Relaxed structures from a DFT study of interstitial Na near the interface of SiO2 on Si3N4

They can include metastable forms and reference structures, such as a clean host or a free molecule. Learned potentials proposed many of the starting structures, and made any amorphous part.

A periodic cell (H22N162NaO150Si194, charge +1), relaxed in HSE06:
529
Lattice="11.3 11.3 0 -11.3 11.3 0 0.0291 0.0511 25.4063" pbc="T T T"
O -5.004 10.144 0.14
O 6.299 10.149 0.137
Si -4.43 8.628 0.246
Si 6.86 8.632 0.253
Si -8.082 9.722 0.32
Si 3.216 9.734 0.31
O -0.804 10.594 0.329
O 10.504 10.594 0.305
O -2.295 5.912 0.358
N 1.796 6.478 0.35
N -0.58 7.874 0.435
O -2.279 17.195 0.361
N 1.79 17.774 0.354
N -0.589 19.153 0.413
Si -1.67 2.265 0.689
Si -1.665 13.558 0.709
O 5.005 5.925 0.787
N -7.113 8.361 0.82
N 4.202 8.374 0.808
O 4.995 17.21 0.783
O -0.219 2.956 0.942
N 1.68 9.27 0.881
N 1.67 20.569 0.875
O -0.219 14.261 0.957
Si 1.152 2.033 1.057
N -7.525 11.142 1.087
N 3.777 11.15 1.091
Si 1.151 13.335 1.076
Si -5.174 16.097 1.088
Si 6.137 16.094 1.081
N -3 3.104 1.296
Si 3.478 3.838 1.327
Si -5.792 10.912 1.287
Si 5.507 10.916 1.286
N -3.004 14.405 1.291
Si 3.485 15.133 1.334
Si -1.291 6.622 1.411
Si -1.29 17.914 1.429
N -5.035 12.341 1.62
N 6.27 12.34 1.621
O -8.743 13.847 1.67
O 2.559 13.847 1.684
N -6.21 14.817 1.722
N 5.094 14.813 1.722
N -4.676 7.963 1.828
N 6.629 7.968 1.832
N -2.037 12.181 1.829
N 9.261 12.174 1.808
Si -0.679 11.133 1.888
Si 10.621 11.142 1.877
N -0.097 5.514 2.004
Si 1.523 6.139 1.972
N -0.093 16.812 2.011
Si 1.528 17.437 1.982
Si -3.529 12.903 2.077
Si 7.776 12.904 2.076
N 0.679 0.887 2.207
N 0.676 12.188 2.219
N 2.714 4.967 2.337
N 2.718 16.267 2.339
N -4.187 5.286 2.428
Si -6.266 8.418 2.382
Si 5.032 8.421 2.378
N -4.182 16.588 2.422
Si 1.305 9.197 2.578
Si 1.301 20.498 2.58
Si -5.784 13.459 2.724
Si 5.521 13.457 2.727
Si -3.263 3.899 2.81
N -6.097 10.059 2.801
N 5.205 10.06 2.799
Si -3.265 15.197 2.809
N -0.323 21.076 2.833
N -2.151 7.114 2.896
H -1.028 9.06 2.948
N -0.316 9.776 2.854
Si -7.546 11.024 2.887
Si 3.755 11.025 2.888
N -2.151 18.414 2.898
Si -3.905 6.925 2.955
Si -3.908 18.227 2.959
H -1.039 20.371 2.962
N 1.475 7.547 3.08
N 1.47 18.849 3.08
N 7.078 13.849 3.413
N -4.227 13.851 3.41
Si -0.321 4.622 3.459
H 3.614 6.899 3.47
N -8.92 10.187 3.509
N 2.384 10.187 3.513
Si -0.32 15.918 3.467
H 3.626 18.184 3.472
N -6.996 12.569 3.63
N 4.308 12.569 3.633
N 0.874 3.424 3.735
N -1.809 3.848 3.743
N -6.899 7.489 3.691
N 4.405 7.486 3.685
N 0.876 14.724 3.74
N -1.81 15.149 3.742
Si 0.707 1.693 3.826
Si 2.377 4.239 3.848
Si 0.707 12.992 3.836
Si 2.38 15.537 3.851
H -1.566 1.892 4.111
H -1.57 13.183 4.111
N -0.839 1.272 4.434
N -0.838 12.579 4.447
Si -1.648 6.72 4.532
Si -1.647 18.017 4.539
N -0.142 5.998 4.641
N -4.48 7.382 4.577
N 6.82 7.381 4.577
N -0.141 17.298 4.644
N 2.411 5.665 4.729
Si 1.341 6.918 4.727
N 2.412 16.966 4.728
Si 1.343 18.218 4.731
N -9.342 12.439 4.896
N 1.961 12.44 4.902
N 3.428 3.523 4.991
N 3.429 14.823 4.994
N -2.869 5.558 5.103
Si -9.41 10.716 5.1
Si 1.892 10.715 5.102
Si -7.779 13.161 5.106
Si 3.524 13.16 5.108
N -2.87 16.857 5.103
Si -6.06 7.205 5.161
Si 5.237 7.203 5.159
H -3.887 13.76 5.206
H 7.418 13.761 5.204
Si -2.274 4.027 5.462
Si -2.276 15.324 5.462
N 0.324 10.41 5.672
N 0.321 21.708 5.665
N -2.039 7.778 5.843
Si -1.02 11.604 5.78
Si 10.278 11.606 5.774
N -2.041 19.078 5.843
Si -3.518 6.85 5.918
Si -3.52 18.149 5.919
Si 3.305 4.987 5.959
N 4.866 5.661 6.014
N -3.24 14.012 5.961
N 8.063 14.013 5.96
Si 3.307 16.288 5.961
N 4.866 16.963 6.016
N 1.857 7.693 6.212
N -8.231 10.138 6.235
N 3.069 10.139 6.239
N 1.856 18.994 6.213
N -2.383 10.678 6.271
N 8.917 10.678 6.269
H -0.467 5.019 6.377
H -5.751 10.666 6.419
H 5.55 10.664 6.424
H -0.468 16.318 6.38
N -6.24 8.272 6.552
N 5.06 8.271 6.551
N -1.138 4.317 6.661
N -7.126 12.83 6.679
N 4.176 12.829 6.682
N -1.14 15.615 6.662
Si -7.947 8.52 6.798
Si 3.352 8.52 6.798
Si -2.009 9.082 6.893
Si -2.011 20.383 6.893
Si -7.022 11.127 6.968
Si 4.278 11.127 6.971
N -0.571 0.849 7.308
N -0.572 12.147 7.316
N 2.282 5.165 7.37
N -4.302 6.552 7.391
Si 0.351 10.635 7.38
N 2.281 16.466 7.369
Si -5.51 16.568 7.429
Si 5.79 16.569 7.43
N -4.302 17.852 7.391
Si 0.349 21.936 7.374
Si -3.834 13.786 7.552
Si 7.467 13.788 7.551
N -5.239 14.84 7.647
N 6.061 14.841 7.647
Si 1.831 6.788 7.742
N -3.61 9.158 7.733
N 7.689 9.159 7.731
Si -3.324 10.892 7.744
Si 7.975 10.894 7.743
Si 1.832 18.088 7.744
Si -4.976 8.132 7.849
Si 6.323 8.133 7.847
N -0.544 9.279 7.948
N -4.508 12.166 7.912
N 6.792 12.169 7.913
N -0.545 20.58 7.945
N -9.673 11.504 8.135
N 1.629 11.505 8.138
Si -6.625 13.843 8.084
Si 4.676 13.844 8.085
Si -1.048 3.795 8.248
Si -1.05 15.093 8.249
N 0.585 3.156 8.265
N 3.166 7.688 8.324
N 0.584 14.455 8.267
N 3.166 18.988 8.325
Si 0.529 1.492 8.405
Si 0.53 12.791 8.408
N -2.373 2.713 8.503
N -2.374 14.011 8.504
Si 1.957 4.061 8.628
Si 1.956 15.36 8.628
N -7.09 10.841 8.693
N 4.212 10.842 8.697
N 4.904 5.54 8.846
N 4.904 16.84 8.847
N 0.585 6.947 8.938
N -8.035 14.383 8.876
N 3.265 14.384 8.877
N 0.583 18.247 8.938
N -2.426 11.159 9.182
N 8.875 11.16 9.18
Si -5.641 11.667 9.231
Si 5.66 11.668 9.232
Si 0.239 8.6 9.297
Si 0.238 19.901 9.295
Si 4.3 7.013 9.438
Si -8.711 10.968 9.426
Si 2.59 10.967 9.429
Si 4.3 18.313 9.439
N -5.682 8.144 9.46
N 5.619 8.144 9.459
N -1.078 4.856 9.593
Si -1.892 12.753 9.577
Si 9.407 12.756 9.576
N -1.079 16.157 9.592
H -6.024 16.281 9.604
H 5.276 16.281 9.605
N -6.209 13.154 9.703
N 5.092 13.156 9.704
N 1.69 9.546 9.86
N 1.689 20.846 9.858
N -0.213 1.263 9.962
N -0.212 12.562 9.966
H -1.921 4.824 10.144
H -1.923 16.125 10.144
N 1.711 4.829 10.16
Si 0.249 5.738 10.202
N 1.71 16.13 10.159
Si 0.248 17.038 10.201
N -4.835 10.646 10.292
N 6.467 10.647 10.291
Si -7.738 13.594 10.41
Si 3.562 13.594 10.411
Si -3.25 11.177 10.671
Si 8.052 11.177 10.67
N -8.895 12.292 10.66
N 2.406 12.292 10.663
Si -5.428 9.136 10.839
Si 5.872 9.136 10.837
N -0.394 8.677 10.889
N -0.395 19.979 10.886
N 3.867 6.49 11.029
H -2.498 7.034 11.039
N -2.859 12.873 10.973
N 8.44 12.873 10.972
N 3.864 17.791 11.03
H -2.501 18.337 11.039
Si 2.93 5.02 11.345
Si 2.928 16.321 11.346
Si 0.651 0.857 11.362
Si 0.651 12.154 11.365
Si 1.175 9.208 11.459
Si 1.173 20.509 11.457
N -7.63 14.774 11.705
N 3.669 14.775 11.706
N -0.127 6.25 11.838
Si -1.324 7.534 11.766
N -0.129 17.552 11.837
Si -1.325 18.836 11.764
O -4.246 8.742 11.915
O 7.054 8.743 11.915
N -6.823 9.166 11.909
N 4.478 9.167 11.907
N -2.591 10.755 12.224
N 8.71 10.756 12.224
Si -7.534 7.635 12.313
Si 3.768 7.634 12.311
N -10.351 10.675 12.266
N 0.951 10.672 12.269
N 2.043 8.014 12.396
N 2.04 19.317 12.397
Si -2.216 12.467 12.483
Si 9.086 12.469 12.482
N -0.51 1.592 12.587
N -0.511 12.888 12.589
O 2.239 5.418 12.774
O 2.235 16.718 12.775
Si 1.159 6.615 12.93
O -5.693 16.036 12.935
O 5.603 16.04 12.935
Si 1.156 17.917 12.929
Si -3.855 9.935 12.993
Si 7.444 9.938 12.991
N -5.205 11.059 13.026
N 6.095 11.06 13.026
Si -6.771 14.832 13.248
Si 4.529 14.833 13.246
N -1.687 8.162 13.317
Si -6.68 10.237 13.306
Si 4.62 10.238 13.305
N -1.683 19.464 13.317
H -1.119 8.977 13.517
O -8.03 11.115 13.507
O 3.271 11.116 13.509
H -1.122 20.287 13.509
O -5.889 13.538 13.585
O 5.413 13.54 13.584
N 4.664 7.053 13.748
O -3.256 12.938 13.662
O 8.045 12.938 13.662
N -6.647 7.053 13.753
Si -9.591 10.748 13.784
Si 1.71 10.742 13.788
Si -5.292 5.964 13.912
O -3.847 6.754 13.892
Si -4.786 12.444 13.945
Si 6.515 12.445 13.945
Si -5.286 17.262 13.91
O -3.838 18.052 13.891
Si 0.119 1.884 14.125
Si 0.119 13.177 14.126
O 1.177 3.093 14.199
O 1.177 14.386 14.2
O 0.845 6.884 14.51
Si -2.886 7.941 14.516
O 0.842 18.186 14.511
Si -2.884 19.244 14.512
O 3.598 3.731 14.607
N -3.725 9.442 14.643
N 7.578 9.444 14.641
O -10.356 11.877 14.61
O 0.942 11.871 14.614
O 3.598 15.029 14.607
O 1.519 9.428 14.676
O 1.51 20.735 14.674
N -6.444 9.548 14.892
N 4.858 9.547 14.89
O -1.044 2.145 15.194
Si -6.78 7.923 15.241
Si 4.526 7.92 15.236
O -1.046 13.443 15.194
O -5.104 5.166 15.322
O -5.094 16.465 15.321
Si 2.243 3.298 15.415
Si 2.246 14.588 15.411
Si 1.533 19.33 15.448
Si 1.54 8.023 15.452
O -4.899 11.833 15.46
O 6.401 11.833 15.46
Si -5.006 10.195 15.619
Si 6.294 10.195 15.616
O 3.059 7.632 15.823
O 3.049 18.944 15.832
O -2.187 7.76 15.959
O -2.185 19.066 15.959
O -8.879 13.186 16.25
O -5.672 7.402 16.332
O 5.639 7.403 16.326
O 2.425 13.182 16.252
O 1.534 15.67 16.449
O 1.536 4.376 16.452
Si -4.968 5.975 16.709
Si -4.966 17.275 16.707
Si -1.047 1.984 16.792
O -0.799 5.796 16.838
Si -1.053 13.281 16.79
O 0.837 8.241 16.882
O -0.788 17.11 16.851
O 0.819 19.554 16.877
Si -2.001 6.793 17.235
O -5.133 9.971 17.233
O 6.171 9.968 17.231
O -2.538 12.838 17.17
O 8.766 12.843 17.171
Si -2.004 18.097 17.231
O 0.095 0.958 17.273
O -3.479 6.105 17.337
O 0.096 12.271 17.279
O -3.475 17.407 17.34
Si 0.217 4.669 17.393
Si -9.599 12.204 17.373
Si 1.701 12.198 17.374
Si 0.214 15.961 17.379
O -0.705 3.363 17.52
O -9.322 10.579 17.494
O 1.977 10.578 17.489
O -0.724 14.671 17.511
O -5.82 16.431 17.746
O 5.477 16.429 17.748
Si 1.233 9.251 18.098
Si 1.229 20.557 18.09
O -6.604 14.095 18.385
O 4.694 14.096 18.398
Si -3.318 13.088 18.548
Si 7.983 13.088 18.547
Si -5.452 10.771 18.61
Si 5.847 10.77 18.604
O 7.287 14.549 18.595
O -4.011 14.552 18.586
O -1.642 7.517 18.656
O -0.191 9.692 18.739
O -4.45 11.999 18.72
O 6.851 11.996 18.715
O -9.023 12.869 18.735
O 2.278 12.871 18.736
Si -5.485 15.213 18.733
Si 5.815 15.214 18.737
O -1.645 18.822 18.663
O -6.905 11.464 18.759
O 4.395 11.461 18.756
O -0.183 21.003 18.766
O 0.6 5.088 18.892
O 0.604 16.365 18.89
Si -7.459 12.942 19.134
Si 3.84 12.936 19.135
O 2.118 8.403 19.191
O 2.087 19.683 19.19
Si -1.314 8.845 19.544
Si -1.326 20.161 19.53
O -2.245 12.814 19.719
O 9.052 12.796 19.718
O -2.728 9.585 19.779
O 8.576 9.605 19.789
O -5.257 9.834 19.925
O 6.045 9.834 19.924
O 3.868 6.582 20.234
O -5.538 15.928 20.175
O 5.752 15.931 20.178
O 3.805 17.833 20.218
Si 0.752 4.973 20.49
Si 2.522 7.478 20.478
Si 0.765 16.239 20.475
Si 2.497 18.761 20.468
O 1.854 3.814 20.724
O -7.369 13.404 20.678
O 3.93 13.387 20.686
O 1.854 15.095 20.738
O 1.334 6.44 20.911
Si -3.926 9.841 20.852
Si 7.367 9.856 20.856
O 1.27 17.74 20.933
Si 4.859 5.608 21.085
O -0.695 8.748 21.054
Si 4.845 16.908 21.084
O -0.722 20.025 21.074
Si -2.331 12.281 21.241
O -0.634 4.551 21.281
Si 8.952 12.308 21.251
O -0.629 15.906 21.329
Si 3.144 3.241 21.509
O -3.635 11.325 21.495
O 7.657 11.332 21.508
Si 3.158 14.525 21.521
O -1.06 11.365 21.617
O 10.217 11.365 21.633
O 2.879 8.464 21.724
O 2.844 19.736 21.722
O -2.338 2.42 22.038
O 4.013 4.536 21.96
O 5.842 6.501 21.993
O -5.526 6.554 21.974
O -4.034 8.713 22.009
O 7.291 8.705 22.002
O -2.332 13.707 22.037
O 4.006 15.831 21.965
Si -0.462 9.955 22.14
Si -0.476 21.279 22.147
O 1.114 10.265 22.371
O 1.101 21.548 22.378
Si -1.25 3.566 22.453
Si -1.252 14.832 22.459
Na -0.751 18.161 22.543
O -8.636 13.764 22.817
O 2.674 13.771 22.837
Si -4.494 7.407 22.874
Si 6.818 7.411 22.882
O -0.012 2.688 22.986
Si 2.184 9.21 22.968
O 0.006 13.996 22.98
Si 2.173 20.489 22.97
O -3.223 6.481 23.269
O -3.148 17.827 23.289
O -1.171 9.465 23.502
O -1.164 20.683 23.49
Si 1.407 2.947 23.677
O -1.963 4.342 23.684
O 1.453 4.623 23.748
Si 1.418 14.254 23.693
O -1.943 15.686 23.657
O 1.443 15.945 23.745
O 1.275 8.151 23.797
O 1.234 19.412 23.779
O 3.677 6.548 24.009
O 3.67 17.851 24.017
O -8.105 9.794 24.069
O 3.217 9.832 24.064
Si -2.967 5.367 24.433
N -5.19 7.789 24.394
N 6.124 7.777 24.396
Si -2.977 16.662 24.454
Si 2.537 5.51 24.585
Si 2.547 16.807 24.598
H -1.763 1.843 24.72
H -1.752 13.15 24.733
O 1.493 1.892 24.904
O 1.488 13.206 24.918
O -4.374 4.763 25.017
O -4.383 16.069 25.006
Si -6.588 7.165 25.142
Si 4.703 7.167 25.136
Si -1.341 9.273 25.092
Si -1.348 20.573 25.106
O 3.354 4.245 25.186
O 3.334 15.525 25.187
Si 1.075 7.996 25.388
O -2.86 8.892 25.356
O 8.435 8.893 25.35
Si 1.076 19.291 25.4
